Relaxed surfaces of HfSc2N3 (C2/m)

Miller indices refer to the conventional cell with roughly a = 5.5 Å, b = 9.6 Å, c = 5.5 Å, beta = 109.5°. A slab's termination, or an adsorbate's site, needn't be the most stable one. Unless it was free, the lattice is the bulk crystal's, which may come from another functional.

A (131) slab (10 Hf, 30 N and 20 Sc atoms), relaxed in r2SCAN:
60
Lattice="7.1208 0 0 2.8454 8.5443 0 0 0 24.0491" pbc="T T F"
N 6.726 2.507 7.534
N 2.528 3.937 7.522
N 5.298 5.321 7.526
N 3.905 8.153 7.528
Sc 6.065 0.364 7.591
N 3.92 1.102 7.562
Sc 1.761 1.776 7.603
Hf 4.634 3.201 7.639
Sc 7.471 4.618 7.608
Hf 3.207 6.064 7.637
N 8.217 6.752 7.565
Sc 6.041 7.479 7.584
N 6.029 0.345 9.748
N 4.623 3.189 9.713
N 3.184 6.059 9.71
N 6.071 7.485 9.736
Hf 3.907 1.052 9.808
N 1.79 1.776 9.757
Sc 6.783 2.482 9.804
Sc 2.47 3.906 9.81
N 7.478 4.644 9.762
Sc 5.348 5.354 9.824
Hf 8.172 6.772 9.808
Sc 3.913 8.204 9.813
Sc 6.04 0.36 12.031
N 3.905 1.08 12.01
Hf 1.78 1.779 12.027
N 6.778 2.502 12.026
Sc 4.627 3.205 12.025
N 2.476 3.908 12.023
Hf 7.474 4.631 12.022
N 5.348 5.33 12.039
Sc 3.214 6.05 12.018
N 8.187 6.752 12.008
Sc 6.05 7.477 12.025
N 3.912 8.203 12.041
Sc 3.906 1.057 14.225
Sc 6.784 2.504 14.239
Sc 2.471 3.928 14.245
Hf 5.347 5.358 14.241
Sc 8.186 6.751 14.236
Hf 3.927 8.183 14.242
N 6.07 0.351 14.339
N 1.776 1.766 14.287
N 4.631 3.221 14.337
N 7.464 4.634 14.292
N 3.225 6.065 14.301
N 6.028 7.469 14.313
Hf 6.047 0.346 16.413
Sc 1.783 1.792 16.441
Hf 4.62 3.209 16.41
Sc 7.493 4.635 16.446
N 3.955 1.089 16.523
N 6.725 2.474 16.527
N 2.527 3.903 16.515
N 5.334 5.309 16.487
Sc 3.188 6.047 16.459
N 8.194 6.802 16.521
Sc 6.058 7.475 16.465
N 3.882 8.203 16.484

A (10-1) slab (10 Hf, 30 N and 20 Sc atoms), relaxed in r2SCAN:
60
Lattice="6.3704 0 0 0 9.5533 0 0 0 24.0476" pbc="T T F"
N 1.547 0 7.521
N 4.824 0 7.533
N 4.804 3.156 7.527
N 4.804 6.397 7.527
Sc 3.193 1.592 7.608
Hf 6.363 1.601 7.639
N 1.575 3.157 7.563
Sc 3.208 4.777 7.58
Sc 6.36 4.777 7.588
N 1.575 6.396 7.563
Sc 3.193 7.961 7.608
Hf 6.363 7.952 7.639
N 0.011 1.606 9.713
N 0.031 4.777 9.746
N 3.165 4.777 9.73
N 0.011 7.947 9.713
Sc 1.612 0 9.813
Sc 4.757 0 9.815
N 3.177 1.603 9.764
Hf 1.608 3.196 9.806
Sc 4.773 3.206 9.813
Sc 4.773 6.347 9.813
Hf 1.608 6.357 9.806
N 3.177 7.95 9.764
N 1.612 0 12.022
N 4.761 0 12.026
Sc 0.001 1.579 12.024
Hf 3.187 1.596 12.024
N 1.598 3.171 12.008
N 4.775 3.171 12.04
Sc 0.001 4.777 12.024
Sc 3.187 4.777 12.024
N 1.598 6.382 12.008
N 4.775 6.382 12.04
Sc 0.001 7.974 12.024
Hf 3.187 7.958 12.024
Sc 1.616 0 14.233
Sc 4.761 0 14.235
Sc 1.6 3.206 14.235
Hf 4.765 3.196 14.241
Sc 1.6 6.347 14.235
Hf 4.765 6.357 14.241
N 3.196 1.603 14.284
N 6.362 1.606 14.335
N 3.208 4.777 14.318
N 6.342 4.777 14.302
N 6.362 7.947 14.335
N 3.196 7.95 14.284
Hf 0.011 1.601 16.408
Sc 3.18 1.592 16.439
Hf 0.011 7.952 16.408
Sc 3.18 7.961 16.439
N 1.549 0 16.514
N 4.826 0 16.527
N 1.57 3.156 16.521
N 4.798 3.157 16.485
Sc 0.013 4.777 16.46
Sc 3.165 4.777 16.468
N 1.57 6.397 16.521
N 4.798 6.396 16.485
